Relaxed point defects in In7ScO12 (C2/c)

Each is one defect in a periodic cell, named by the atoms that it adds and removes. Nearby atoms may have rearranged, and its site needn't be the most stable one. Unless it was free, the lattice is the bulk crystal's, which may come from another functional.

In in place of one O atom (In29O47Sc4, charge +5), loosely relaxed in r2SCAN:
80
Lattice="7.1515 0 -7.1663 -7.1547 0 -7.1639 0 10.125 0" pbc="T T T"
O 0.482 1.576 -12.789
O -0.289 8.812 -12.555
O 0.071 6.007 -12.449
In -1.805 7.295 -12.436
In 2.272 2.415 -12.002
O -1.971 3.797 -11.036
O 1.993 8.695 -10.977
In 0.263 10.106 -10.907
O -1.56 1.024 -10.774
O 1.649 4.082 -10.821
In -3.494 10.056 -10.751
Sc -3.544 5.17 -10.723
In -0.225 5.089 -10.516
O -1.951 6.49 -10.457
O 1.952 1.242 -10.315
In -1.978 2.535 -9.171
In 5.069 7.636 -9.243
O -3.82 1.27 -9.094
O 3.784 3.689 -9.107
O 3.26 6.432 -9.086
O -3.256 8.697 -9.1
O -0.038 9.209 -9.066
In -5.291 7.964 -8.972
In 1.705 2.876 -8.922
O 0.361 6.412 -8.888
In 1.796 7.963 -8.915
In 5.14 2.234 -8.774
O -0.273 3.688 -8.814
O -3.586 4.061 -8.785
O 3.68 9.276 -8.795
In -1.475 7.623 -8.707
O 1.658 1.32 -7.498
O -1.575 1.383 -7.466
In 3.742 5.157 -7.404
O -5.418 6.429 -7.431
O 5.414 6.677 -7.388
In -3.287 10.078 -7.388
Sc 7.035 5.612 -7.271
O -1.879 6.068 -7.255
In -6.874 2.785 -7.183
In 0.028 5.097 -7.179
In 7.094 9.908 -7.168
Sc 0.004 10.105 -7.154
O 5.265 0.994 -7.077
O 1.942 4.109 -7.118
O -5.21 9.159 -7.106
In -3.711 5.18 -7.014
O 5.601 3.779 -6.896
O 1.597 8.707 -6.882
In 3.275 10.1 -6.886
O -1.612 8.81 -6.814
In 1.472 2.528 -5.7
In -5.52 7.615 -5.555
O -3.562 0.873 -5.494
In -1.768 2.174 -5.465
O -3.366 3.717 -5.464
O -0.371 3.745 -5.468
O 3.537 6.003 -5.485
O 0.285 6.487 -5.52
In -1.72 7.257 -5.39
In 5.118 2.289 -5.277
O 3.907 8.798 -5.282
O 0.049 0.939 -5.236
O 3.214 1.408 -5.167
O -3.75 6.486 -5.215
In 2.036 7.603 -5.125
O 1.983 3.771 -4.043
In 0.293 5.109 -3.859
O -1.916 8.746 -3.922
In -3.575 5.102 -3.605
O 1.666 9.176 -3.63
Sc -3.561 9.996 -3.611
O -1.988 1.334 -3.399
O -1.56 5.915 -3.383
In -0.236 10.054 -3.425
O 1.934 6.395 -3.217
In 1.988 2.73 -2.302
O -0.252 8.676 -1.684
O 0.273 1.429 -1.643
O 0.59 4.189 -1.478

In in place of one O atom (In29O47Sc4, charge -1), loosely relaxed in r2SCAN:
80
Lattice="7.1515 0 -7.1663 -7.1547 0 -7.1639 0 10.125 0" pbc="T T T"
O 0.147 1.262 -12.822
In 1.531 7.56 -12.769
O -0.339 8.729 -12.621
O 0.032 5.958 -12.492
In -1.814 7.224 -12.467
In 2.34 2.6 -11.85
O -1.96 3.723 -11.091
O 1.976 8.716 -11.031
In 0.248 10.113 -11.013
In -3.554 10.067 -10.764
O -1.612 0.959 -10.72
Sc -3.57 5.052 -10.702
In -0.235 5.035 -10.555
O 1.735 4.251 -10.516
O -1.979 6.436 -10.459
O 1.928 1.278 -10.282
In -2.023 2.507 -9.201
In 5.038 7.651 -9.223
O -3.85 1.281 -9.112
O -3.297 8.678 -9.112
O -0.068 9.212 -9.112
O 3.866 3.657 -9.021
O 3.241 6.439 -8.997
In -5.318 7.897 -8.985
In 1.754 7.957 -8.962
O 0.308 6.411 -8.884
In 1.771 2.89 -8.833
O -0.294 3.645 -8.797
O -3.482 4.134 -8.771
O 3.601 9.218 -8.83
In -1.524 7.602 -8.727
O 1.604 1.318 -7.455
O -5.457 6.287 -7.521
O -1.601 1.39 -7.442
In 3.793 5.064 -7.36
O 5.419 6.588 -7.406
In -3.363 10.116 -7.395
O 5.133 0.995 -7.267
In -0.01 5.07 -7.185
O -1.928 6.069 -7.223
In 7.035 9.978 -7.241
Sc -0.021 10.113 -7.183
O -5.239 9.091 -7.134
O 1.934 4.103 -7.044
In -3.746 5.073 -6.906
O 1.566 8.712 -6.907
In 3.282 10.122 -6.94
O 5.781 3.726 -6.828
O -1.647 8.82 -6.845
In -6.309 3.009 -6.656
In 1.518 2.505 -5.593
O 0.268 6.485 -5.554
O -3.597 0.898 -5.484
O -0.302 3.706 -5.48
O 3.525 5.955 -5.469
In -1.749 2.15 -5.406
In 5.264 2.164 -5.373
In -1.787 7.294 -5.398
O 3.89 8.767 -5.312
O 0.048 0.892 -5.249
O 3.266 1.384 -5.205
O -3.093 3.818 -5.234
O -3.847 6.486 -5.225
In 2.038 7.571 -5.158
O 1.991 3.658 -3.865
In 0.238 5.093 -3.876
O -1.969 8.826 -3.934
O 1.636 9.111 -3.66
Sc -3.578 10.094 -3.586
In -3.504 5.151 -3.51
O -1.624 6.141 -3.546
O -2.057 1.423 -3.364
In -0.266 10.044 -3.41
O 1.944 6.352 -3.258
In 1.806 2.783 -1.959
O -0.268 4.268 -2.037
O 0.222 1.207 -1.816
O -0.259 8.558 -1.673
In -1.544 2.514 -1.632
Sc -0.148 5.415 -0.294

In in place of one O atom (In29O47Sc4, charge -3), loosely relaxed in r2SCAN:
80
Lattice="7.1515 0 -7.1663 -7.1547 0 -7.1639 0 10.125 0" pbc="T T T"
O 0.037 1.269 -12.709
O -0.325 8.747 -12.65
O 0.058 5.992 -12.467
In -1.78 7.239 -12.491
In 2.417 2.511 -11.836
O -1.92 3.761 -11.135
In 0.232 0.006 -10.998
O 1.959 8.734 -11.008
In -3.532 10.08 -10.775
O -1.634 0.974 -10.661
Sc -3.546 5.075 -10.709
In 3.643 5.158 -10.671
Sc 3.597 10.07 -10.719
In -0.216 5.042 -10.574
O 1.737 4.234 -10.53
O -1.968 6.468 -10.475
O 1.978 1.245 -10.216
In -2.025 2.536 -9.213
In 5.082 7.635 -9.202
O -3.849 1.283 -9.126
O -3.297 8.695 -9.116
O -0.079 9.196 -9.111
O 3.889 3.659 -9.014
O 3.255 6.43 -8.973
In 1.758 7.942 -8.963
O -3.439 4.135 -8.878
O 0.297 6.406 -8.878
In 1.796 2.903 -8.839
O -0.277 3.641 -8.811
O 3.62 9.173 -8.808
In -1.555 7.574 -8.703
O -5.558 6.536 -7.552
O 1.61 1.321 -7.459
In -3.347 0.029 -7.404
O -1.585 1.409 -7.447
In 3.857 5.037 -7.35
O 5.468 6.571 -7.41
O 5.131 1.028 -7.317
In -0.054 5.058 -7.189
O -2.008 6.023 -7.213
Sc -0.024 10.115 -7.201
O 1.944 4.127 -7.058
O -5.226 9.212 -7.135
In 3.306 0.014 -6.957
In -3.923 5.012 -6.879
O 1.576 8.727 -6.916
O -1.636 8.815 -6.851
O 5.813 3.747 -6.846
In -6.062 2.99 -6.712
In 1.542 2.519 -5.616
O 0.259 6.499 -5.574
In -5.607 7.625 -5.626
O -0.271 3.704 -5.483
O 3.546 5.981 -5.496
O -3.466 0.782 -5.442
In -1.72 2.141 -5.374
In 5.298 2.202 -5.395
In -1.822 7.273 -5.409
O 0.064 0.889 -5.27
O 3.905 8.779 -5.328
O 3.292 1.399 -5.219
O -3.853 6.553 -5.165
In 2.051 7.571 -5.179
O -3.006 3.776 -5.063
O 2.02 3.683 -3.909
In 0.258 5.113 -3.887
O -1.951 8.797 -3.924
O 1.642 9.137 -3.702
O -1.601 6.139 -3.532
In -0.285 10.049 -3.434
O -2.062 1.409 -3.324
O 1.961 6.388 -3.282
In 1.827 2.805 -1.999
O -0.195 4.284 -2.044
O 0.259 1.252 -1.924
In 1.809 7.987 -1.853
O -0.275 8.665 -1.665
In -1.489 2.553 -1.632
Sc -0.055 5.397 -0.256
In -0.057 10.113 -0.071

In in place of one O atom (In29O47Sc4, charge +2, atomic moments summing to 0.7 μB), loosely relaxed in r2SCAN:
80
Lattice="7.1515 0 -7.1663 -7.1547 0 -7.1639 0 10.125 0" pbc="T T T"
O 0.248 1.409 -12.71
In 1.527 7.576 -12.741
In -1.755 7.16 -12.571
O -0.323 8.769 -12.617
O 0.064 5.981 -12.386
In 2.014 2.543 -12.306
O -1.927 3.762 -11.06
In 0.311 0.035 -10.982
O 2.003 8.743 -11.048
In -3.196 9.883 -10.979
O 1.625 4.093 -10.81
In 3.558 5.069 -10.753
Sc 3.564 0.032 -10.69
O -1.587 1.036 -10.641
In -0.232 5.063 -10.498
O -1.991 6.502 -10.486
O 1.944 1.347 -10.412
In -1.987 2.577 -9.171
In 5.094 7.591 -9.213
O 3.841 3.669 -9.125
O 3.252 6.416 -9.058
O -0.039 9.205 -9.122
In -4.845 0.651 -9.002
In 1.806 2.886 -8.957
In 1.796 7.952 -8.977
O -3.254 8.785 -9.045
O 0.347 6.397 -8.869
O -0.246 3.645 -8.788
O -3.48 4.12 -8.805
O 3.634 9.201 -8.824
In -1.481 7.568 -8.722
O 1.644 1.346 -7.495
O -1.697 1.351 -7.469
O -5.506 6.42 -7.456
O 5.569 6.483 -7.458
In 3.815 5.064 -7.426
O -5.221 9.329 -7.279
Sc 0.064 0.021 -7.211
O 5.17 1.028 -7.248
In 0.029 5.047 -7.169
O -1.928 6.02 -7.226
O 1.964 4.074 -7.093
Sc 7.11 5.1 -7.128
In 6.984 10.077 -7.134
In 3.301 0.045 -6.989
In -3.108 9.867 -7.039
O -5.583 3.743 -6.864
In -3.796 5.084 -6.895
O 1.594 8.74 -6.899
O 5.518 3.771 -6.845
O -1.44 8.707 -6.789
In 1.567 2.512 -5.59
O -0.308 3.7 -5.476
O 3.541 5.955 -5.524
O 0.294 6.463 -5.545
O 3.928 8.684 -5.461
O -3.627 0.93 -5.447
In -1.79 2.205 -5.368
In 5.369 2.26 -5.384
O 0.036 0.914 -5.272
O -3.269 3.714 -5.284
In -1.762 7.192 -5.349
O 3.351 1.362 -5.197
O -3.842 6.498 -5.221
In 2.055 7.55 -5.21
O -1.995 8.799 -3.958
O 1.99 3.716 -3.868
In 0.231 5.079 -3.872
Sc 3.617 5.081 -3.628
O -1.633 6.031 -3.531
O 1.753 9.334 -3.482
In -0.35 10.079 -3.438
O -1.972 1.42 -3.306
O 1.949 6.416 -3.308
O -0.114 4.221 -1.941
In 1.722 3.231 -1.776
In 1.757 7.826 -1.807
O 0.309 1.348 -1.712
O -0.277 8.72 -1.688
In -1.568 2.576 -1.569

In in place of one O atom (In29O47Sc4, charge +4, atomic moments summing to 0.7 μB), loosely relaxed in r2SCAN:
80
Lattice="7.1515 0 -7.1663 -7.1547 0 -7.1639 0 10.125 0" pbc="T T T"
O 0.365 1.481 -12.717
In 1.59 7.601 -12.727
O -0.305 8.787 -12.562
O 0.043 5.998 -12.469
In -1.812 7.282 -12.447
In 2.257 2.414 -11.988
O -1.972 3.763 -11.047
O 2.005 8.721 -10.992
In 0.27 10.105 -10.916
O 1.652 4.078 -10.79
In -3.5 10.06 -10.757
O -1.573 0.992 -10.737
Sc -3.548 5.149 -10.741
Sc 3.606 10.049 -10.715
In -0.24 5.068 -10.525
O -1.96 6.476 -10.457
O 1.963 1.26 -10.294
In 5.055 7.645 -9.255
In -1.992 2.523 -9.172
O -3.836 1.282 -9.097
O 3.851 3.715 -9.064
O 3.238 6.439 -9.094
O -3.271 8.697 -9.093
O -0.047 9.208 -9.066
In -5.31 7.952 -8.964
In 1.755 2.882 -8.906
O 0.342 6.409 -8.888
In 1.779 7.969 -8.92
In 5.495 2.506 -8.778
O -0.274 3.671 -8.81
O -3.65 4.061 -8.784
O 3.646 9.231 -8.79
In -1.494 7.615 -8.706
O 1.634 1.321 -7.494
O -5.47 6.34 -7.486
O -1.599 1.388 -7.437
In 3.719 5.171 -7.412
O 5.402 6.64 -7.416
In -3.31 10.083 -7.378
Sc 6.987 5.53 -7.319
O 5.227 1.023 -7.166
In 0.009 5.086 -7.179
O -1.908 6.049 -7.246
In -6.517 2.881 -7.071
O 1.935 4.114 -7.123
O -5.229 9.132 -7.102
In 7.058 9.958 -7.147
Sc -0.002 10.107 -7.147
In -3.735 5.139 -6.976
In 3.302 0.014 -6.913
O 1.594 8.728 -6.88
O 5.81 3.742 -6.846
O -1.626 8.802 -6.818
In 1.499 2.521 -5.702
O -3.572 0.877 -5.466
O -0.352 3.732 -5.462
O 3.544 6.002 -5.496
O 0.283 6.486 -5.535
In -1.756 2.161 -5.414
O -3.315 3.717 -5.376
In -1.745 7.259 -5.385
In 5.233 2.232 -5.315
O 3.9 8.794 -5.29
O 0.067 0.934 -5.218
O 3.256 1.415 -5.176
O -3.804 6.475 -5.234
In 2.027 7.615 -5.133
O 2.029 3.778 -4.079
In 0.279 5.107 -3.857
O -1.929 8.785 -3.928
In -3.577 5.103 -3.593
O 1.656 9.179 -3.613
O -1.596 5.996 -3.473
In -0.245 10.061 -3.396
O -1.932 1.387 -3.319
O 1.941 6.404 -3.236
In 1.95 2.73 -2.359
O 0.163 4.09 -1.832
O -0.271 8.687 -1.665
O 0.376 1.43 -1.527
